Relaxed point defects in Zr2NbGe2 (Cmmm)

Each is one defect in a periodic cell, named by the atoms that it adds and removes. Nearby atoms may have rearranged, and its site needn't be the most stable one. Unless it was free, the lattice is the bulk crystal's, which may come from another functional.

One Zr vacancy (Ge36Nb18Zr35), relaxed in r2SCAN:
89
Lattice="11.5597 0 0 0 0 -11.5877 -5.7799 12.5664 0" pbc="T T T"
Nb 3.847 0.008 -9.661
Nb 7.713 0.008 -9.661
Zr 5.78 2.634 -9.655
Ge -1.848 5.382 -9.739
Ge 1.848 5.382 -9.739
Ge 5.78 5.388 -9.654
Ge 0 7.172 -9.666
Zr -3.851 9.918 -9.66
Zr 0 9.942 -9.651
Zr 3.851 9.918 -9.66
Nb 5.78 12.56 -9.66
Zr 1.935 2.633 -9.643
Zr 9.625 2.633 -9.643
Ge 3.835 7.142 -9.643
Ge 7.724 7.142 -9.643
Nb 1.924 0.005 -7.732
Nb 5.78 0.003 -7.728
Nb 9.636 0.005 -7.732
Ge 0 2.037 -7.728
Ge 3.853 2.028 -7.727
Ge 7.706 2.028 -7.727
Zr 0 4.842 -7.699
Zr 3.849 4.843 -7.728
Zr 7.711 4.843 -7.728
Zr -1.917 7.736 -7.722
Zr 1.917 7.736 -7.722
Zr 5.78 7.736 -7.727
Ge -1.932 10.548 -7.728
Ge 1.932 10.548 -7.728
Ge 5.78 10.544 -7.732
Nb 0 0.004 -5.794
Nb 3.85 0.002 -5.794
Nb 7.71 0.002 -5.794
Zr 1.927 2.63 -5.794
Zr 5.78 2.627 -5.794
Zr 9.632 2.63 -5.794
Ge -1.936 5.39 -5.794
Ge 1.936 5.39 -5.794
Ge 5.78 5.378 -5.794
Ge 0 7.185 -5.794
Ge 3.855 7.179 -5.794
Ge 7.705 7.179 -5.794
Zr -3.856 9.946 -5.794
Zr 3.856 9.946 -5.794
Zr 0 9.952 -5.794
Nb 1.924 0.005 -3.855
Nb 5.78 0.003 -3.86
Nb 9.636 0.005 -3.855
Ge 0 2.037 -3.859
Ge 3.853 2.028 -3.861
Ge 7.706 2.028 -3.861
Zr 0 4.842 -3.889
Zr 3.849 4.843 -3.859
Zr 7.711 4.843 -3.859
Zr -1.917 7.736 -3.865
Zr 1.917 7.736 -3.865
Zr 5.78 7.736 -3.861
Ge -1.932 10.548 -3.86
Ge 1.932 10.548 -3.86
Ge 5.78 10.544 -3.855
Nb 3.847 0.008 -1.926
Nb 7.713 0.008 -1.926
Zr 1.935 2.633 -1.944
Zr 5.78 2.634 -1.933
Zr 9.625 2.633 -1.944
Ge 5.78 5.388 -1.934
Ge 3.835 7.142 -1.945
Ge 7.724 7.142 -1.945
Ge 0 7.172 -1.922
Zr -3.851 9.918 -1.928
Zr 0 9.942 -1.937
Zr 3.851 9.918 -1.928
Nb 5.78 12.56 -1.927
Ge -1.848 5.382 -1.849
Ge 1.848 5.382 -1.849
Nb 5.78 0.009 0
Ge 0 2.033 0
Ge 3.846 2.043 0
Ge 7.714 2.043 0
Zr 3.837 4.85 0
Zr 7.723 4.85 0
Zr -1.927 7.725 0
Zr 1.927 7.725 0
Zr 5.78 7.716 0
Ge -1.925 10.541 0
Ge 1.925 10.541 0
Ge 5.78 10.532 0
Nb -3.858 12.561 0
Nb 3.858 12.561 0

One Nb vacancy (Ge36Nb17Zr36), relaxed in r2SCAN:
89
Lattice="11.5597 0 0 0 0 -11.5877 -5.7799 12.5664 0" pbc="T T T"
Ge 0 2.019 -11.578
Ge 3.836 2.014 -11.581
Ge 7.723 2.014 -11.581
Zr 3.85 4.826 -11.585
Zr 7.71 4.826 -11.585
Zr -1.93 7.74 -11.585
Zr 1.93 7.74 -11.585
Ge 5.78 10.547 -11.578
Ge -1.944 10.552 -11.581
Ge 1.944 10.552 -11.581
Nb 1.848 0 -11.484
Nb 9.712 0 -11.484
Nb 3.856 0 -9.656
Nb 7.704 0 -9.656
Zr 1.922 2.635 -9.656
Zr 5.78 2.621 -9.656
Zr 9.638 2.635 -9.656
Ge -1.919 5.387 -9.656
Ge 1.919 5.387 -9.656
Ge 5.78 5.379 -9.656
Ge 0 7.188 -9.656
Ge 3.861 7.179 -9.656
Ge 7.699 7.179 -9.656
Zr -3.858 9.931 -9.656
Zr 0 9.946 -9.656
Zr 3.858 9.931 -9.656
Nb 1.848 0 -7.829
Nb 9.712 0 -7.829
Nb 5.78 0 -7.702
Ge 0 2.019 -7.735
Ge 3.836 2.014 -7.732
Ge 7.723 2.014 -7.732
Zr 0 4.832 -7.716
Zr 3.85 4.826 -7.728
Zr 7.71 4.826 -7.728
Zr -1.93 7.74 -7.728
Zr 1.93 7.74 -7.728
Zr 5.78 7.735 -7.716
Ge 5.78 10.547 -7.735
Ge -1.944 10.552 -7.732
Ge 1.944 10.552 -7.732
Nb 0 0 -5.817
Nb 3.799 0 -5.828
Nb 7.761 0 -5.828
Zr 1.914 2.634 -5.803
Zr 5.78 2.611 -5.8
Zr 9.646 2.634 -5.803
Ge -1.926 5.391 -5.793
Ge 1.926 5.391 -5.793
Ge 5.78 5.375 -5.794
Ge 0 7.192 -5.794
Ge 3.854 7.176 -5.793
Ge 7.705 7.176 -5.793
Zr -3.866 9.933 -5.803
Zr 3.866 9.933 -5.803
Zr 0 9.956 -5.8
Nb 1.905 0 -3.863
Nb 5.78 0 -3.863
Nb 9.655 0 -3.863
Ge 0 2.025 -3.863
Ge 3.845 2.011 -3.863
Ge 7.714 2.011 -3.863
Zr 0 4.836 -3.863
Zr 3.85 4.822 -3.863
Zr 7.71 4.822 -3.863
Zr -1.93 7.745 -3.863
Zr 1.93 7.745 -3.863
Zr 5.78 7.731 -3.863
Ge 5.78 10.541 -3.863
Ge -1.934 10.555 -3.863
Ge 1.934 10.555 -3.863
Nb 0 0 -1.908
Nb 3.799 0 -1.897
Nb 7.761 0 -1.897
Zr 1.914 2.634 -1.922
Zr 5.78 2.611 -1.925
Zr 9.646 2.634 -1.922
Ge -1.926 5.391 -1.932
Ge 1.926 5.391 -1.932
Ge 5.78 5.375 -1.931
Ge 0 7.192 -1.931
Ge 3.854 7.176 -1.932
Ge 7.705 7.176 -1.932
Zr -3.866 9.933 -1.922
Zr 3.866 9.933 -1.922
Zr 0 9.956 -1.925
Nb 5.78 0 -0.024
Zr 0 4.832 -0.009
Zr 5.78 7.735 -0.009

One Ge vacancy (Ge35Nb18Zr36, net moment 0.7 μB), relaxed in r2SCAN:
89
Lattice="11.5597 0 0 0 0 -11.5877 -5.7799 12.5664 0" pbc="T T T"
Nb 1.927 0.001 -11.582
Nb 9.633 0.001 -11.582
Ge 0 2.027 -11.576
Ge 3.852 2.023 -11.582
Ge 7.708 2.023 -11.582
Zr 3.841 4.829 -11.568
Zr 7.719 4.829 -11.568
Zr 5.78 7.731 -11.586
Ge -1.924 10.54 -11.585
Ge 1.924 10.54 -11.585
Ge 5.78 10.54 -11.585
Nb 0 12.562 -11.583
Nb 0 0.001 -9.656
Zr 5.78 2.639 -9.656
Zr 1.935 2.678 -9.656
Zr 9.624 2.678 -9.656
Ge 5.78 5.393 -9.656
Ge -1.828 5.541 -9.656
Ge 1.828 5.541 -9.656
Ge 3.841 7.167 -9.656
Ge 7.719 7.167 -9.656
Zr -3.847 9.921 -9.656
Zr 0 9.913 -9.656
Zr 3.847 9.921 -9.656
Nb -1.926 12.561 -9.656
Nb 1.926 12.561 -9.656
Nb 1.927 0.001 -7.73
Nb 9.633 0.001 -7.73
Ge 0 2.027 -7.737
Ge 3.852 2.023 -7.731
Ge 7.708 2.023 -7.731
Zr 0 4.831 -7.716
Zr 3.841 4.829 -7.745
Zr 7.719 4.829 -7.745
Zr -1.95 7.73 -7.724
Zr 1.95 7.73 -7.724
Zr 5.78 7.731 -7.727
Ge -1.924 10.54 -7.728
Ge 1.924 10.54 -7.728
Ge 5.78 10.54 -7.728
Nb 0 12.562 -7.73
Ge 0 7.174 -5.851
Nb 0 -0.001 -5.799
Zr 1.928 2.628 -5.797
Zr 5.78 2.628 -5.798
Zr 9.632 2.628 -5.797
Ge -1.932 5.39 -5.791
Ge 1.932 5.39 -5.791
Ge 5.78 5.388 -5.807
Ge 3.846 7.182 -5.797
Ge 7.714 7.182 -5.797
Zr -3.853 9.931 -5.797
Zr 0 9.931 -5.795
Zr 3.853 9.931 -5.797
Nb -1.928 12.564 -5.797
Nb 1.928 12.564 -5.797
Ge 0 2.019 -3.863
Ge 3.854 2.02 -3.863
Ge 7.706 2.02 -3.863
Zr 0 4.826 -3.863
Zr 3.856 4.829 -3.863
Zr 7.704 4.829 -3.863
Zr -1.907 7.723 -3.863
Zr 1.907 7.723 -3.863
Zr 5.78 7.726 -3.863
Ge -1.928 10.537 -3.863
Ge 1.928 10.537 -3.863
Ge 5.78 10.537 -3.863
Nb -3.855 12.562 -3.863
Nb 0 12.564 -3.863
Nb 3.855 12.562 -3.863
Nb 0 -0.001 -1.926
Zr 1.928 2.628 -1.929
Zr 5.78 2.628 -1.927
Zr 9.632 2.628 -1.929
Ge -1.932 5.39 -1.935
Ge 1.932 5.39 -1.935
Ge 5.78 5.388 -1.918
Ge 0 7.174 -1.874
Ge 3.846 7.182 -1.928
Ge 7.714 7.182 -1.928
Zr -3.853 9.931 -1.928
Zr 0 9.931 -1.93
Zr 3.853 9.931 -1.928
Nb -1.928 12.564 -1.929
Nb 1.928 12.564 -1.929
Zr 0 4.831 -0.009
Zr -1.95 7.73 -0.002
Zr 1.95 7.73 -0.002
